Relaxed surfaces of Ru3TaC (Pm-3m)

Miller indices refer to the conventional cell with roughly a = 4.0 Å. A slab's termination, or an adsorbate's site, needn't be the most stable one. Unless it was free, the lattice is the bulk crystal's, which may come from another functional.

A (100) slab (4 C, 12 Ru and 4 Ta atoms), relaxed in PBEsol with the first 10 atoms held:
20
Lattice="4.0071 0 0 0 4.0071 0 0 0 28.9249" pbc="T T F"
Ru 2.004 0 11.457
Ru 0 2.004 11.457
C 2.004 2.004 11.457
Ta 0 0 13.461
Ru 2.004 2.004 13.461
Ru 2.004 0 15.464
Ru 0 2.004 15.464
C 2.004 2.004 15.464
Ta 0 0 17.468
Ru 2.004 2.004 17.468
C 2.004 2.004 7.227
Ru 2.004 0 7.606
Ru 0 2.004 7.606
Ta 0 0 9.299
Ru 2.004 2.004 9.476
Ru 2.004 0 19.387
Ru 0 2.004 19.387
C 2.004 2.004 19.716
Ta 0 0 21.382
Ru 2.004 2.004 21.547

A (100) slab (8 C, 24 Ru and 8 Ta atoms), relaxed in PBEsol:
40
Lattice="4.0071 0 0 0 8.0142 0 0 0 30.9285" pbc="T T F"
Ru 2.004 2.678 7.258
Ta 0 4.042 7.771
C 2.004 1.869 9.025
C 2.004 6.012 9.145
Ru 0 2.043 9.562
Ru 2.004 3.961 9.617
Ru 0 5.94 9.592
Ru 2.004 7.967 9.634
Ta 0 3.972 11.406
Ta 0 7.981 11.386
Ru 2.004 1.951 11.485
Ru 2.004 5.931 11.487
C 2.004 1.974 13.414
C 2.004 5.983 13.435
Ru 0 1.959 13.506
Ru 2.004 3.974 13.514
Ru 0 5.987 13.51
Ru 2.004 7.982 13.524
Ru 2.004 1.973 15.463
Ta 0 3.971 15.472
Ru 2.004 5.98 15.466
Ta 0 7.978 15.457
Ru 0 1.98 17.418
Ru 2.004 3.975 17.404
Ru 0 5.966 17.422
Ru 2.004 7.982 17.414
C 2.004 1.976 17.494
C 2.004 5.981 17.514
Ru 2.004 1.924 19.442
Ru 2.004 5.958 19.443
Ta 0 3.974 19.543
Ta 0 7.979 19.523
Ru 0 1.933 21.337
Ru 2.004 3.96 21.294
Ru 2.004 7.968 21.312
Ru 0 6.05 21.366
C 2.004 2.005 21.783
C 2.004 5.876 21.904
Ta 0 0.035 23.157
Ru 2.004 6.685 23.671

A (111) slab (12 C, 36 Ru and 12 Ta atoms), relaxed in PBEsol:
60
Lattice="5.6669 0 0 0 9.8154 0 0 0 28.7811" pbc="T T F"
C 0 9.791 7.535
Ru 1.33 0.754 8.711
Ru 4.337 0.754 8.711
Ta 0 3.349 8.739
Ru 2.833 3.429 8.714
Ru 1.518 5.684 8.749
Ru 4.149 5.684 8.749
Ru 0 8.264 8.741
Ta 2.833 8.1 8.767
C 2.833 1.725 9.549
C 0 6.477 9.599
Ta 0 0.005 10.81
Ta 2.833 4.905 10.832
Ru 2.833 0.032 10.914
Ru 1.431 2.454 10.919
Ru 4.236 2.454 10.919
Ru 0 4.874 10.917
Ru 1.423 7.361 10.92
Ru 4.244 7.361 10.92
C 2.833 8.21 12.027
C 0 3.243 12.057
Ta 2.833 1.634 13.241
Ru 0 1.653 13.272
Ru 1.394 4.075 13.271
Ru 4.273 4.075 13.271
Ta 0 6.546 13.274
Ru 2.833 6.582 13.273
Ru 1.438 8.986 13.27
Ru 4.229 8.986 13.27
C 2.833 4.919 14.376
C 0 9.804 14.405
Ru 1.439 0.833 15.51
Ru 4.228 0.833 15.51
Ta 0 3.274 15.54
Ru 2.833 3.254 15.509
Ru 1.395 5.737 15.511
Ru 4.272 5.737 15.511
Ru 0 8.141 15.508
Ta 2.833 8.177 15.507
C 2.833 1.664 16.724
C 0 6.513 16.754
Ta 0 0.002 17.949
Ru 2.833 0.033 17.865
Ru 1.403 2.453 17.862
Ru 4.264 2.453 17.862
Ru 0 4.876 17.867
Ru 1.411 7.362 17.861
Ru 4.256 7.362 17.861
Ta 2.833 4.903 17.971
C 0 3.183 19.232
C 2.833 8.246 19.182
Ta 2.833 1.558 20.042
Ru 2.833 6.459 20.04
Ta 0 6.623 20.014
Ru 1.315 9.039 20.032
Ru 4.352 9.039 20.032
Ru 0 1.479 20.067
Ru 1.503 4.153 20.07
Ru 4.164 4.153 20.07
C 2.833 4.932 21.246

A (110) slab (12 C, 36 Ru and 12 Ta atoms), relaxed in PBEsol:
60
Lattice="5.6669 0 0 0 8.0142 0 0 0 31.9008" pbc="T T F"
Ru 1.228 6.011 7.644
Ru 4.439 6.011 7.644
C 2.833 6.011 8.635
C 2.833 2.004 8.658
Ta 0 4.135 8.93
Ta 0 7.886 8.93
Ru 2.833 0.058 9.028
Ru 2.833 3.949 9.028
Ru 1.384 6.011 10.281
Ru 4.283 6.011 10.281
Ru 1.497 2.004 10.354
Ru 4.17 2.004 10.354
Ta 2.833 0.035 11.619
C 0 2.004 11.627
Ta 2.833 3.972 11.619
Ru 0 0.014 11.731
Ru 0 3.993 11.731
C 0 6.011 11.694
Ru 1.403 2.004 13.135
Ru 4.264 2.004 13.135
Ru 1.404 6.011 13.134
Ru 4.263 6.011 13.134
C 2.833 2.004 14.515
Ta 0 4.014 14.526
C 2.833 6.011 14.521
Ta 0 8.007 14.526
Ru 2.833 0.001 14.588
Ru 2.833 4.006 14.588
Ru 1.409 2.004 15.942
Ru 4.258 2.004 15.942
Ru 1.424 6.011 15.959
Ru 4.243 6.011 15.959
Ru 0 -0.001 17.312
Ru 0 4.008 17.312
Ta 2.833 0.007 17.375
C 0 2.004 17.38
Ta 2.833 4 17.375
C 0 6.011 17.386
Ru 1.429 2.004 18.767
Ru 4.238 2.004 18.767
Ru 1.431 6.011 18.766
Ru 4.236 6.011 18.766
C 2.833 2.004 20.207
Ru 2.833 4.022 20.17
Ru 2.833 8 20.17
Ta 0 4.042 20.282
C 2.833 6.011 20.274
Ta 0 7.979 20.282
Ru 1.336 6.011 21.547
Ru 4.331 6.011 21.547
Ru 1.45 2.004 21.619
Ru 4.217 2.004 21.619
Ru 0 4.065 22.873
Ru 0 7.956 22.873
Ta 2.833 0.128 22.97
Ta 2.833 3.879 22.97
C 0 6.011 23.243
C 0 2.004 23.265
Ru 1.606 2.004 24.256
Ru 4.061 2.004 24.256

A (310) slab (18 C, 54 Ru and 18 Ta atoms), relaxed in PBEsol:
90
Lattice="8.0142 0 0 0 12.6716 0 0 0 26.3045" pbc="T T F"
Ru 2.004 9.841 7.468
Ru 6.011 4.485 7.704
C 6.011 2.489 7.879
C 2.004 2.492 8.022
Ru 0.033 2.55 8.297
Ru 3.974 2.55 8.297
Ta 4.035 8.66 8.335
Ta 7.986 8.66 8.335
Ru 6.011 6.914 8.69
Ru 2.004 7.152 8.729
C 2.004 11.305 8.76
Ru 2.004 0.677 8.904
Ru 6.011 0.704 8.872
C 6.011 11.39 9.083
Ta 4.053 4.994 9.299
Ta 7.969 4.994 9.299
Ru 0.015 11.369 9.456
Ru 3.992 11.369 9.456
Ru 2.004 3.172 10.022
Ru 6.011 3.244 10.009
Ru 2.004 9.592 10.095
Ru 6.011 9.551 10.054
Ta 0.001 1.234 10.521
Ta 4.006 1.234 10.521
C 6.011 7.577 10.491
C 2.004 7.627 10.566
Ru 4.019 7.638 10.726
Ru 8.002 7.638 10.726
Ru 2.004 5.732 11.262
Ru 6.011 5.713 11.297
Ru 2.004 12.034 11.283
Ru 6.011 12.023 11.25
Ta 0.007 10.201 11.836
Ta 4 10.201 11.836
Ru 0.005 3.849 11.875
C 2.004 3.819 11.903
Ru 4.002 3.849 11.875
C 6.011 3.779 11.888
Ru 2.004 8.236 12.532
Ru 6.011 8.198 12.534
Ru 2.004 1.92 12.551
Ru 6.011 1.908 12.554
C 2.004 0.009 13.137
Ru 0 0 13.152
Ru 4.007 0 13.152
Ta 0 6.336 13.152
Ta 4.007 6.336 13.152
C 6.011 12.662 13.167
Ru 6.011 4.436 13.773
Ru 2.004 4.473 13.77
Ru 2.004 10.763 13.751
Ru 6.011 10.751 13.753
Ru 4.013 8.822 14.429
Ru 8.009 8.822 14.429
C 2.004 8.892 14.416
C 6.011 8.853 14.401
Ta 4.014 2.47 14.469
Ta 8.007 2.47 14.469
Ru 6.011 0.638 15.021
Ru 6.011 6.94 15.042
Ru 2.004 6.959 15.007
Ru 2.004 0.648 15.054
Ru 0.012 5.034 15.579
Ru 3.995 5.034 15.579
C 6.011 5.045 15.739
C 2.004 5.094 15.813
Ta 4.008 11.438 15.783
Ta 8.013 11.438 15.783
Ru 6.011 3.079 16.209
Ru 2.004 3.121 16.25
Ru 2.004 9.428 16.296
Ru 6.011 9.5 16.282
Ru 4.022 1.302 16.848
Ru 7.999 1.302 16.848
Ta 0.045 7.677 17.006
Ta 3.962 7.677 17.006
C 2.004 1.282 17.222
Ru 2.004 11.968 17.433
Ru 6.011 11.995 17.4
C 6.011 1.367 17.544
Ru 6.011 5.519 17.575
Ru 2.004 5.758 17.614
Ta 0.028 4.012 17.969
Ta 3.979 4.012 17.969
Ru 4.04 10.122 18.008
Ru 7.981 10.122 18.008
C 6.011 10.179 18.283
C 2.004 10.182 18.425
Ru 2.004 8.187 18.6
Ru 6.011 2.831 18.836
